Relaxed point defects in BaPtZn (P63/mmc)

Each is one defect in a periodic cell, named by the atoms that it adds and removes. Nearby atoms may have rearranged, and its site needn't be the most stable one. Unless it was free, the lattice is the bulk crystal's, which may come from another functional.

One Ba vacancy (Ba15Pt16Zn16), relaxed in r2SCAN:
47
Lattice="11.0933 -3.8428 0 -6.656 -3.8428 9.1641 -4.4373 -23.057 18.3283" pbc="T T T"
Zn 0.011 -2.419 2.264
Pt 8.824 -5.153 2.412
Ba -2.234 -3.816 4.582
Ba 2.219 -3.843 4.582
Pt 4.425 -10.335 6.747
Pt 2.137 -6.372 6.747
Zn 2.329 -8.903 6.897
Zn 6.527 -8.905 6.901
Pt -2.297 -6.368 6.904
Zn -0.062 -5.109 6.883
Ba -2.219 -11.528 9.164
Ba 2.273 -11.453 9.164
Ba 0.092 -7.676 9.164
Ba -4.476 -7.618 9.164
Pt 6.6 -16.685 11.416
Zn -2.245 -14.123 11.407
Zn 2.237 -14.029 11.445
Pt -0.019 -12.823 11.432
Pt 4.445 -12.723 11.424
Zn -4.478 -10.254 11.407
Zn -0.026 -10.262 11.448
Pt -2.24 -8.976 11.432
Ba -4.438 -15.37 13.746
Ba 0 -15.371 13.746
Ba -6.655 -11.53 13.746
Ba -2.246 -11.544 13.687
Ba 2.246 -19.199 13.805
Zn 0.026 -20.48 16.044
Zn -2.237 -16.713 16.047
Pt 2.24 -21.766 16.06
Zn 4.478 -20.489 16.085
Pt -4.445 -18.019 16.068
Pt 0.019 -17.92 16.06
Zn 2.245 -16.62 16.085
Pt -6.6 -14.058 16.076
Ba -0.092 -23.066 18.328
Ba -6.617 -19.282 18.328
Ba -2.273 -19.289 18.328
Zn 0.062 -25.634 20.609
Pt 2.297 -24.374 20.588
Zn -6.527 -21.838 20.592
Zn -2.329 -21.84 20.596
Pt -2.137 -24.371 20.746
Pt -4.425 -20.408 20.746
Ba -8.859 -23.083 22.91
Pt -8.824 -25.59 25.08
Zn -0.011 -28.323 25.229

One Pt vacancy (Ba16Pt15Zn16), relaxed in r2SCAN:
47
Lattice="11.0933 -3.8428 0 -6.656 -3.8428 9.1641 -4.4373 -23.057 18.3283" pbc="T T T"
Pt 8.897 -5.166 2.291
Zn -0.001 -2.621 2.291
Ba 4.444 -7.665 4.6
Ba -2.223 -3.834 4.612
Pt -2.217 -6.411 6.84
Pt 4.443 -10.244 6.873
Zn 2.217 -8.965 6.865
Zn 6.659 -8.965 6.873
Pt 2.215 -6.407 6.894
Zn 0.001 -5.126 6.865
Ba 2.214 -11.52 9.134
Ba -4.417 -7.69 9.146
Ba -0.031 -7.703 9.123
Ba 4.431 -7.746 9.172
Pt 6.643 -16.602 11.455
Zn -2.27 -14.061 11.455
Zn 2.209 -13.913 11.455
Pt -0.049 -12.816 11.455
Pt 4.474 -12.845 11.455
Zn 0.011 -10.255 11.455
Zn -4.391 -10.221 11.455
Pt -2.177 -8.943 11.455
Ba -0.055 -15.346 13.738
Ba -6.614 -11.505 13.74
Ba -4.432 -15.379 13.777
Zn 2.209 -16.658 15.949
Pt 2.224 -21.773 16.037
Zn -0.002 -20.493 16.045
Zn 4.44 -20.493 16.037
Pt -0.004 -17.935 16.016
Zn -2.218 -16.655 16.045
Pt -6.661 -14.085 16.004
Pt -4.435 -17.94 16.071
Ba 0.005 -23.065 18.298
Ba 4.382 -23.032 18.336
Ba -2.177 -19.19 18.335
Ba -8.868 -15.351 18.31
Zn -0.001 -25.605 20.619
Pt -2.249 -24.377 20.619
Pt 2.193 -24.298 20.619
Zn -6.84 -21.882 20.619
Zn -2.07 -21.873 20.619
Ba -2.198 -26.904 22.928
Ba -4.443 -23.117 22.902
Ba -8.905 -23.075 22.952
Pt -8.879 -25.614 25.235
Zn -0.01 -28.186 25.289

One Zn vacancy (Ba16Pt16Zn15), relaxed in r2SCAN:
47
Lattice="11.0933 -3.8428 0 -6.656 -3.8428 9.1641 -4.4373 -23.057 18.3283" pbc="T T T"
Pt 8.879 -5.122 2.274
Zn 0.012 -2.555 2.291
Ba -2.22 -3.84 4.586
Ba 2.22 -3.838 4.554
Pt 4.468 -10.267 6.873
Zn 2.3 -8.945 6.873
Zn 6.614 -8.925 6.873
Pt 2.216 -6.406 6.873
Pt -2.208 -6.174 6.873
Zn 0.059 -5.064 6.873
Ba 6.716 -11.568 9.068
Ba -0.051 -7.715 9.062
Ba 2.22 -11.531 9.161
Zn -4.453 -10.257 11.448
Zn 0.001 -10.241 11.419
Pt -2.226 -8.971 11.396
Pt 6.661 -16.65 11.472
Zn -2.207 -14.084 11.455
Zn 2.225 -14.093 11.491
Pt 0.007 -12.805 11.455
Pt 4.442 -12.806 11.472
Ba -4.436 -15.373 13.75
Ba -2.214 -11.53 13.718
Ba 2.215 -19.142 13.842
Ba 0.06 -15.411 13.842
Ba -6.707 -11.558 13.849
Pt 2.217 -21.74 16.037
Zn -0.025 -20.557 16.037
Zn 4.452 -20.552 16.037
Pt -4.447 -17.972 16.037
Pt -0.198 -18.047 16.037
Zn -2.284 -16.643 16.037
Pt -6.451 -14.196 16.037
Ba 2.215 -19.142 18.232
Ba -0.001 -23.054 18.325
Ba -2.224 -19.217 18.334
Ba -4.433 -23.059 18.357
Ba -6.655 -19.209 18.357
Zn 0.006 -25.622 20.583
Pt -2.211 -24.334 20.619
Pt 2.223 -24.335 20.603
Zn -6.671 -21.785 20.626
Zn -2.218 -21.769 20.655
Pt -4.444 -20.499 20.679
Ba 2.213 -26.903 22.905
Zn -0.016 -28.19 25.201
Pt -8.913 -25.608 25.201
